Relaxed crystal structures

Zn2Nb2Se5 (P-3m1), relaxed in r2SCAN+rVV10:
{"group": "P-3m1", "cell": {"a": 3.581, "c": 16.012}, "sites": [["Zn", "2d", "1/3", "2/3", 0.0961], ["Nb", "2d", "1/3", "2/3", 0.3018], ["Se", "1a", 0, 0, 0], ["Se", "2d", "1/3", "2/3", 0.598], ["Se", "2d", "1/3", "2/3", 0.8017]]}

Zn2Nb2Se5 (P3m1), relaxed in r2SCAN+rVV10:
{"group": "P3m1", "cell": {"a": 3.586, "c": 17.072}, "sites": [["Se", "1a", 0, 0, 0], ["Nb", "1b", "1/3", "2/3", 0.0933], ["Se", "1a", 0, 0, 0.1999], ["Zn", "1c", "2/3", "1/3", 0.2847], ["Se", "1c", "2/3", "1/3", 0.4236], ["Zn", "1b", "1/3", "2/3", 0.4915], ["Se", "1b", "1/3", "2/3", 0.6297], ["Nb", "1a", 0, 0, 0.7237], ["Se", "1b", "1/3", "2/3", 0.8169]]}

Zn2Nb2Se5 (P-3m1), no spin, relaxed in r2SCAN+rVV10:
{"group": "P-3m1", "cell": {"a": 3.567, "c": 17.224}, "sites": [["Se", "1a", 0, 0, 0], ["Zn", "2d", "1/3", "2/3", 0.0863], ["Se", "2d", "1/3", "2/3", 0.2233], ["Nb", "2d", "2/3", "1/3", 0.3168], ["Se", "2d", "1/3", "2/3", 0.4096]]}

Zn2Nb2Se5 (P1), relaxed in r2SCAN+rVV10:
{"group": "P1", "cell": {"a": 6.857, "b": 6.917, "c": 23.517, "alpha": 89.43, "beta": 90.35, "gamma": 119.71}, "sites": [["Se", "1a", 0.1667, 0.3333, 0], ["Se", "1a", 0.6694, 0.3342, 0.0023], ["Se", "1a", 0.1673, 0.8374, 0.0016], ["Se", "1a", 0.6677, 0.8364, 0.0014], ["Nb", "1a", 0.0056, 0.0066, 0.0725], ["Nb", "1a", 0.4995, -0.0005, 0.0723], ["Nb", "1a", 0.0078, 0.5017, 0.0723], ["Nb", "1a", 0.4937, 0.4926, 0.072], ["Se", "1a", 0.169, 0.338, 0.1447], ["Se", "1a", 0.6758, 0.3372, 0.1429], ["Se", "1a", 0.1671, 0.8294, 0.1479], ["Se", "1a", 0.6618, 0.8169, 0.1421], ["Nb", "1a", -0.0242, 0.011, 0.2146], ["Nb", "1a", 0.5442, 0.0134, 0.2141], ["Se", "1a", 0.3482, 0.1872, 0.2838], ["Se", "1a", 0.8576, 0.2036, 0.2885], ["Se", "1a", 0.3484, 0.6805, 0.2849], ["Se", "1a", 0.8389, 0.6799, 0.2856], ["Nb", "1a", 0.011, 0.0098, 0.3581], ["Nb", "1a", 0.5131, 0.0114, 0.357], ["Nb", "1a", 0.0203, 0.5317, 0.3575], ["Nb", "1a", 0.5137, 0.5168, 0.3574], ["Se", "1a", 0.345, 0.1711, 0.4288], ["Se", "1a", 0.8564, 0.1909, 0.4285], ["Se", "1a", 0.3521, 0.6842, 0.4266], ["Se", "1a", 0.8408, 0.6833, 0.4305], ["Zn", "1a", 0.3339, 0.0187, 0.5306], ["Zn", "1a", 0.988, 0.3284, 0.5304], ["Zn", "1a", 0.6773, 0.6753, 0.5325], ["Se", "1a", 0.0001, 0.0072, 0.5688], ["Se", "1a", 0.3299, 0.6725, 0.5633], ["Se", "1a", 0.6657, 0.3397, 0.5691], ["Zn", "1a", -0.0016, 0.0031, 0.6731], ["Zn", "1a", 0.3299, 0.6695, 0.6681], ["Zn", "1a", 0.6649, 0.3362, 0.6744], ["Se", "1a", 0.6603, -0.0036, 0.7055], ["Se", "1a", 0.0012, 0.6712, 0.706], ["Se", "1a", 0.3277, 0.3382, 0.7055], ["Zn", "1a", 0.6611, 0.9998, 0.8097], ["Zn", "1a", -0.0075, 0.6609, 0.8102], ["Zn", "1a", 0.3337, 0.3341, 0.8096], ["Se", "1a", 0.3361, 0.0065, 0.8493], ["Se", "1a", 0.9868, 0.3289, 0.8491], ["Se", "1a", 0.6618, 0.6561, 0.8498], ["Zn", "1a", 0.6606, 0.3268, 0.9005]]}

Zn2Nb2Se5 (Pca21), relaxed in r2SCAN+rVV10:
{"group": "Pca2_1", "cell": {"a": 6.914, "b": 37.58, "c": 6.158}, "sites": [["Nb", "4a", 0.3697, 0.0003, 0.0114], ["Se", "4a", 0.3894, 0.0448, 0.3465], ["Se", "4a", 0.8758, 0.0441, 0.339], ["Nb", "4a", 0.3646, 0.0888, 0.0085], ["Se", "4a", 0.3864, 0.1322, 0.6708], ["Se", "4a", 0.8753, 0.1316, 0.6745], ["Nb", "4a", 0.3747, 0.1765, 0.0084], ["Nb", "4a", 0.8689, 0.1763, 0], ["Se", "4a", 0.3767, 0.2199, 0.6733], ["Se", "4a", 0.8756, 0.2205, 0.6734], ["Zn", "4a", 0.3602, 0.3218, 0.6181], ["Se", "4a", 0.4433, 0.3054, -0.0257], ["Zn", "4a", 0.9181, 0.362, 0.5737], ["Se", "4a", 0.9225, 0.365, -0.0343], ["Zn", "4a", 0.4138, 0.4195, 0.5759], ["Se", "4a", 0.4233, 0.4178, -0.0341], ["Zn", "4a", 0.9145, 0.4722, 0.5759], ["Se", "4a", 0.9217, 0.4734, -0.0349]]}

Zn2Nb2Se5 (P3), relaxed in r2SCAN+rVV10:
{"group": "P3", "cell": {"a": 6.908, "c": 33.112}, "sites": [["Se", "1c", "2/3", "1/3", 0], ["Se", "3d", 0.1714, 0.3429, -0.0001], ["Nb", "1a", 0, 0, 0.052], ["Nb", "3d", 0.5078, 0.0156, 0.0518], ["Se", "1c", "2/3", "1/3", 0.1041], ["Se", "3d", 0.1688, 0.3377, 0.1012], ["Nb", "1a", 0, 0, 0.1514], ["Se", "1b", "1/3", "2/3", 0.1987], ["Se", "3d", 0.338, 0.169, 0.2008], ["Nb", "1a", 0, 0, 0.2508], ["Nb", "3d", 0.4928, -0.0143, 0.2508], ["Se", "1b", "1/3", "2/3", 0.3029], ["Se", "3d", 0.3378, 0.169, 0.3008], ["Nb", "1a", 0, 0, 0.3502], ["Se", "1c", "2/3", "1/3", 0.3946], ["Se", "3d", 0.1699, 0.3414, 0.4002], ["Nb", "1a", 0, 0, 0.4494], ["Nb", "3d", 0.5168, 0.0302, 0.4489], ["Se", "3d", 0.1581, 0.3331, 0.4989], ["Zn", "3d", 0.0153, 0.332, 0.5679], ["Se", "1a", 0, 0, 0.5963], ["Se", "1b", "1/3", "2/3", 0.5955], ["Se", "1c", "2/3", "1/3", 0.5847], ["Zn", "1a", 0, 0, 0.6694], ["Zn", "1b", "1/3", "2/3", 0.6687], ["Zn", "1c", "2/3", "1/3", 0.6606], ["Se", "3d", 0.666, 0.0064, 0.6907], ["Zn", "3d", 0.6656, 0.0041, 0.7645], ["Se", "3d", 0.33, -0.0019, 0.7891], ["Zn", "3d", 0.3514, 0.0228, 0.8628], ["Se", "1a", 0, 0, 0.8874], ["Se", "1b", "1/3", "2/3", 0.8828], ["Se", "1c", "2/3", "1/3", 0.8934], ["Zn", "1a", 0, 0, 0.9586], ["Zn", "1b", "1/3", "2/3", 0.9528]]}

Zn2Nb2Se5 (P1), relaxed in r2SCAN+rVV10:
{"group": "P1", "cell": {"a": 6.918, "b": 6.919, "c": 33.118, "alpha": 89.92, "beta": 89.65, "gamma": 60.02}, "sites": [["Zn", "1a", 0, 0, 0], ["Zn", "1a", 0.0024, 0.6571, 0.1999], ["Zn", "1a", 0.0071, 0.3233, 0.1013], ["Zn", "1a", 0.0351, 0.3113, 0.3889], ["Zn", "1a", 0.0389, 0.9758, 0.2958], ["Zn", "1a", 0.3381, 0.6551, 0.098], ["Zn", "1a", 0.3429, 0.3096, 0], ["Zn", "1a", 0.3446, 0.9812, 0.1972], ["Zn", "1a", 0.3498, 0.3448, 0.2964], ["Zn", "1a", 0.4693, 0.6558, 0.2909], ["Zn", "1a", 0.6674, 0.3304, 0.1973], ["Zn", "1a", 0.6755, 0.987, 0.1005], ["Zn", "1a", 0.6895, 0.6525, 0], ["Zn", "1a", 0.6959, 0.9869, 0.383], ["Nb", "1a", 0.0099, 0.8245, 0.6802], ["Nb", "1a", 0.0167, 0.3198, 0.8787], ["Nb", "1a", 0.0202, 0.3186, 0.7796], ["Nb", "1a", 0.0236, 0.3176, 0.6803], ["Nb", "1a", 0.0236, 0.8135, 0.8778], ["Nb", "1a", 0.027, 0.3164, 0.5808], ["Nb", "1a", 0.0295, 0.3166, 0.4817], ["Nb", "1a", 0.0467, 0.807, 0.4814], ["Nb", "1a", 0.5111, 0.819, 0.8778], ["Nb", "1a", 0.5162, 0.3264, 0.8778], ["Nb", "1a", 0.5225, 0.3317, 0.4814], ["Nb", "1a", 0.5231, 0.807, 0.4814], ["Nb", "1a", 0.5304, 0.3038, 0.6802], ["Nb", "1a", 0.5305, 0.8243, 0.6802], ["Se", "1a", 0.0051, 0.9926, 0.2219], ["Se", "1a", 0.0061, 0.6562, 0.1257], ["Se", "1a", 0.0099, 0.3214, 0.0278], ["Se", "1a", 0.0167, 0.3269, 0.3188], ["Se", "1a", 0.1909, 0.4871, 0.7303], ["Se", "1a", 0.1909, 0.9801, 0.7303], ["Se", "1a", 0.1941, 0.4858, 0.6302], ["Se", "1a", 0.1941, 0.9795, 0.6302], ["Se", "1a", 0.3377, 0.3219, 0.2222], ["Se", "1a", 0.3408, 0.9864, 0.1239], ["Se", "1a", 0.3423, 0.6543, 0.0238], ["Se", "1a", 0.3475, 0.1619, 0.9289], ["Se", "1a", 0.3488, 0.6535, 0.9271], ["Se", "1a", 0.352, 0.6525, 0.8266], ["Se", "1a", 0.3563, 0.1525, 0.8283], ["Se", "1a", 0.3622, 0.6494, 0.5336], ["Se", "1a", 0.3663, 0.1471, 0.5308], ["Se", "1a", 0.3659, 0.648, 0.4287], ["Se", "1a", 0.3746, 0.1436, 0.4304], ["Se", "1a", 0.6657, 0.6551, 0.2258], ["Se", "1a", 0.6708, 0.3238, 0.124], ["Se", "1a", 0.677, 0.9873, 0.0269], ["Se", "1a", 0.684, 0.487, 0.7303], ["Se", "1a", 0.6865, 0.9835, 0.3137], ["Se", "1a", 0.6878, 0.4858, 0.6302], ["Se", "1a", 0.6885, 0.9848, 0.7321], ["Se", "1a", 0.6921, 0.9837, 0.6282], ["Se", "1a", 0.8409, 0.6526, 0.929], ["Se", "1a", 0.8476, 0.6569, 0.8283], ["Se", "1a", 0.8519, 0.148, 0.8283], ["Se", "1a", 0.8567, 0.146, 0.9289], ["Se", "1a", 0.86, 0.1469, 0.5308], ["Se", "1a", 0.8597, 0.6542, 0.5309], ["Se", "1a", 0.861, 0.1426, 0.4303], ["Se", "1a", 0.8609, 0.6586, 0.4298]]}

Zn2Nb2Se5 (C2/m), relaxed in r2SCAN+rVV10:
{"group": "C2/m", "cell": {"a": 12.192, "b": 3.599, "c": 10.178, "beta": 121.86}, "sites": [["Se", "2a", 0, 0, 0], ["Nb", "4i", 0.6281, 0, 0.9292], ["Se", "4i", 0.1826, 0, 0.791], ["Se", "4i", 0.4038, 0, 0.6359], ["Zn", "4i", 0.8293, 0, 0.4538]]}

ZnNb2Se4 (Pnnm), no spin, relaxed in r2SCAN+rVV10:
{"group": "Pnnm", "cell": {"a": 12.831, "b": 6.071, "c": 3.543}, "sites": [["Zn", "2a", 0, 0, 0], ["Nb", "4g", 0.2487, -0.012, 0], ["Se", "4g", 0.1221, 0.3323, 0], ["Se", "4g", 0.3799, 0.3137, 0]]}

Zn2Nb2Se5 (P3), relaxed in r2SCAN+rVV10:
{"group": "P3", "cell": {"a": 6.92, "c": 23.333}, "sites": [["Se", "1c", "2/3", "1/3", 0.001], ["Se", "3d", 0.1745, 0.3379, 0], ["Nb", "1a", 0, 0, 0.0708], ["Nb", "3d", 0.5018, 0.0087, 0.0719], ["Se", "1c", "2/3", "1/3", 0.1449], ["Se", "3d", 0.1703, 0.3369, 0.1427], ["Nb", "1a", 0, 0, 0.2144], ["Se", "1b", "1/3", "2/3", 0.2803], ["Se", "3d", 0.3384, 0.167, 0.2832], ["Nb", "1a", 0, 0, 0.3545], ["Nb", "3d", 0.499, -0.0071, 0.3533], ["Se", "1b", "1/3", "2/3", 0.4233], ["Se", "3d", 0.3325, 0.1585, 0.4258], ["Zn", "3d", 0.3313, 0.0123, 0.5246], ["Se", "1a", 0, 0, 0.5668], ["Se", "1b", "1/3", "2/3", 0.5588], ["Se", "1c", "2/3", "1/3", 0.565], ["Zn", "1a", 0, 0, 0.67], ["Zn", "1b", "1/3", "2/3", 0.662], ["Zn", "1c", "2/3", "1/3", 0.6684], ["Se", "3d", 0.6605, -0.0051, 0.7034], ["Zn", "3d", 0.6619, -0.0022, 0.806], ["Se", "3d", 0.3298, 0.012, 0.8498], ["Zn", "1c", "2/3", "1/3", 0.9007], ["Nb", "1a", 0, 0, 0.93]]}

Zn2Nb2Se5 (P1), relaxed in r2SCAN+rVV10:
{"group": "P1", "cell": {"a": 6.846, "b": 6.924, "c": 38.679, "alpha": 92.7, "beta": 89.9, "gamma": 119.62}, "sites": [["Se", "1a", 0.1667, 0.3333, 0], ["Se", "1a", 0.6694, 0.3342, 0.0012], ["Se", "1a", 0.1675, 0.8378, 0.0012], ["Se", "1a", 0.6683, 0.8372, 0.0009], ["Nb", "1a", 0.0127, 0.0247, 0.0443], ["Nb", "1a", 0.5067, 0.0173, 0.0442], ["Nb", "1a", 0.0143, 0.5188, 0.044], ["Nb", "1a", 0.5008, 0.5101, 0.0438], ["Se", "1a", 0.1832, 0.3731, 0.0881], ["Se", "1a", 0.6885, 0.371, 0.0869], ["Se", "1a", 0.18, 0.8632, 0.0902], ["Se", "1a", 0.675, 0.8502, 0.0865], ["Nb", "1a", -0.0029, 0.0616, 0.1302], ["Nb", "1a", 0.5612, 0.0626, 0.13], ["Se", "1a", 0.3797, 0.2604, 0.1726], ["Se", "1a", 0.8831, 0.2727, 0.175], ["Se", "1a", 0.376, 0.749, 0.1747], ["Se", "1a", 0.871, 0.7525, 0.1751], ["Nb", "1a", 0.0532, 0.1097, 0.218], ["Nb", "1a", 0.5475, 0.1008, 0.2179], ["Nb", "1a", 0.0539, 0.6103, 0.2184], ["Nb", "1a", 0.5474, 0.6013, 0.2184], ["Se", "1a", 0.3898, 0.2784, 0.2615], ["Se", "1a", 0.8852, 0.2826, 0.2613], ["Se", "1a", 0.3942, 0.7914, 0.2638], ["Se", "1a", 0.897, 0.8021, 0.2612], ["Nb", "1a", 0.0249, 0.6229, 0.3063], ["Nb", "1a", 0.5905, 0.6219, 0.3063], ["Se", "1a", 0.222, 0.4521, 0.3461], ["Se", "1a", 0.7167, 0.4408, 0.3499], ["Se", "1a", 0.2225, 0.9614, 0.3484], ["Se", "1a", 0.7307, 0.9609, 0.3484], ["Nb", "1a", 0.0638, 0.1368, 0.3924], ["Nb", "1a", 0.5581, 0.1246, 0.3922], ["Nb", "1a", 0.0692, 0.6437, 0.3924], ["Nb", "1a", 0.5656, 0.6433, 0.3924], ["Se", "1a", 0.2394, 0.4883, 0.4357], ["Se", "1a", 0.7373, 0.4835, 0.4347], ["Se", "1a", 0.2349, 0.984, 0.4358], ["Se", "1a", 0.7388, 0.9833, 0.4359], ["Se", "1a", -0.0918, -0.1778, 0.5054], ["Zn", "1a", 0.1966, -0.1641, 0.547], ["Zn", "1a", -0.084, 0.1175, 0.5472], ["Zn", "1a", 0.6345, 0.5564, 0.5471], ["Se", "1a", 0.5497, -0.1556, 0.5683], ["Se", "1a", -0.0793, 0.4733, 0.5679], ["Se", "1a", 0.2916, 0.2138, 0.5678], ["Zn", "1a", 0.5902, -0.1347, 0.6312], ["Zn", "1a", -0.0682, 0.5237, 0.6307], ["Zn", "1a", 0.2734, 0.2071, 0.6307], ["Se", "1a", -0.0628, -0.1281, 0.6496], ["Se", "1a", 0.2705, 0.5395, 0.6536], ["Se", "1a", 0.6041, 0.2067, 0.6535], ["Zn", "1a", -0.0516, -0.1063, 0.7133], ["Zn", "1a", 0.2817, 0.5611, 0.7165], ["Zn", "1a", 0.6152, 0.2282, 0.7163], ["Se", "1a", 0.2849, -0.098, 0.7367], ["Se", "1a", -0.0467, 0.232, 0.7367], ["Se", "1a", 0.6236, 0.571, 0.7366], ["Zn", "1a", 0.2991, -0.0749, 0.7997], ["Zn", "1a", -0.0368, 0.2549, 0.7998], ["Zn", "1a", 0.634, 0.5899, 0.7997], ["Se", "1a", 0.6364, -0.0721, 0.821], ["Se", "1a", -0.0265, 0.5989, 0.821], ["Se", "1a", 0.3028, 0.265, 0.8208], ["Zn", "1a", 0.6446, -0.0423, 0.8839], ["Zn", "1a", -0.0288, 0.6118, 0.8839], ["Zn", "1a", 0.3182, 0.2858, 0.8837], ["Se", "1a", 0.3212, -0.0314, 0.9091], ["Se", "1a", 0.9746, 0.2936, 0.9089], ["Se", "1a", 0.6467, 0.6197, 0.9092], ["Zn", "1a", 0.651, 0.3029, 0.9383]]}

Zn2Nb2Se5 (P21/c), relaxed in r2SCAN+rVV10:
{"group": "P2_1/c", "cell": {"a": 6.61, "b": 37.864, "c": 6.6, "beta": 109.38}, "sites": [["Zn", "4e", 0.1054, 0.2209, 0.1463], ["Zn", "4e", 0.1226, 0.167, 0.6516], ["Zn", "4e", 0.3688, 0.6796, 0.3515], ["Zn", "4e", 0.3765, 0.7194, 0.8231], ["Nb", "4e", 0.2294, 0.5691, 0.059], ["Nb", "4e", 0.2545, 0.6067, 0.4603], ["Nb", "4e", 0.2527, 0.5334, 0.4592], ["Nb", "4e", 0.3213, 0.0701, -0.005], ["Se", "4e", 0.0039, 0.2226, 0.7636], ["Se", "4e", 0.0053, 0.1646, 0.2615], ["Se", "4e", 0.0052, 0.0253, 0.7783], ["Se", "4e", 0.0038, 0.6133, 0.7294], ["Se", "4e", 0.0624, 0.0697, 0.2744], ["Se", "4e", 0.4908, 0.2264, 0.2918], ["Se", "4e", 0.4887, 0.6637, 0.7251], ["Se", "4e", 0.4974, 0.0208, 0.2603], ["Se", "4e", 0.5006, 0.1186, 0.2689], ["Se", "4e", 0.4893, 0.57, 0.7788]]}
